Relaxed point defects in BaLu2S4 (Pnma)

Each is one defect in a periodic cell, named by the atoms that it adds and removes. Nearby atoms may have rearranged, and its site needn't be the most stable one. Unless it was free, the lattice is the bulk crystal's, which may come from another functional.

Lu in place of one Ba atom (Ba11Lu25S48, charge +1), loosely relaxed in r2SCAN:
84
Lattice="0 -11.8769 0 -12.1688 0 0 0 0 -14.3009" pbc="T T T"
S -4.624 -10.887 -13.973
S -4.616 -6.927 -13.972
S -4.615 -2.972 -13.971
S -0.985 -10.888 -13.253
S -0.99 -6.918 -13.201
S -0.989 -2.976 -13.201
Lu -7.067 -10.887 -12.892
Lu -7.049 -6.911 -12.865
Lu -7.049 -2.985 -12.865
Lu -11.377 -8.91 -12.803
Lu -11.378 -4.947 -12.763
Lu -11.373 -0.985 -12.803
S -9.668 -10.885 -12.052
Ba -3.137 -8.906 -12.027
S -9.658 -6.925 -12.049
Ba -3.166 -4.949 -11.977
S -9.657 -2.972 -12.048
Ba -3.138 -0.994 -12.026
S -6.362 -8.921 -11.212
S -6.392 -4.948 -11.165
S -6.361 -0.974 -11.211
S -0.3 -8.866 -10.282
S -0.302 -1.03 -10.283
S -0.316 -4.949 -10.245
Ba -9.246 -8.895 -9.511
Ba -9.265 -4.948 -9.479
Ba -9.247 -1.001 -9.513
S -3.591 -6.952 -9.394
S -3.593 -2.945 -9.393
S -3.544 -10.888 -9.091
Lu -5.409 -8.84 -8.763
Lu -5.409 -1.056 -8.762
Lu -0.718 -10.887 -8.711
Lu -5.288 -4.949 -8.686
Lu -0.985 -6.902 -8.593
Lu -0.986 -2.994 -8.594
S -7.096 -10.887 -8.232
S -7.099 -6.912 -8.196
S -7.098 -2.985 -8.196
S -10.608 -10.888 -7.47
S -10.729 -6.944 -7.479
S -10.73 -2.951 -7.477
S -1.467 -9.007 -6.822
S -1.523 -4.948 -6.81
S -1.467 -0.89 -6.821
Lu -3.278 -10.887 -6.472
S -5.036 -8.976 -6.087
S -5.037 -0.921 -6.087
S -5.049 -4.948 -6.05
Lu -11.167 -8.914 -5.663
Lu -11.248 -4.949 -5.711
Lu -11.169 -0.981 -5.659
Lu -6.914 -10.887 -5.556
Lu -6.857 -6.877 -5.563
Lu -6.859 -3.02 -5.565
S -8.566 -8.875 -4.925
S -8.602 -4.948 -4.926
S -8.566 -1.021 -4.926
Ba -2.903 -7.023 -4.745
Ba -2.904 -2.875 -4.745
S -11.801 -10.885 -4.051
S -11.875 -6.933 -4.05
S -11.875 -2.966 -4.05
S -5.867 -10.889 -3.098
S -5.787 -6.933 -3.117
S -5.786 -2.966 -3.118
Ba -9.031 -10.886 -2.313
Ba -9.03 -6.933 -2.316
S -2.505 -4.95 -2.253
Ba -9.028 -2.961 -2.316
S -2.524 -8.876 -2.179
S -2.524 -1.021 -2.18
Lu -0.857 -10.887 -1.657
Lu -5.121 -8.93 -1.469
Lu -0.794 -6.941 -1.532
Lu -0.796 -2.957 -1.532
Lu -5.119 -0.969 -1.469
Lu -5.102 -4.948 -1.445
S -11.183 -8.911 -1.108
S -11.174 -4.949 -1.084
S -11.183 -0.988 -1.108
S -7.568 -8.894 -0.315
S -7.555 -4.948 -0.335
S -7.568 -1.001 -0.315
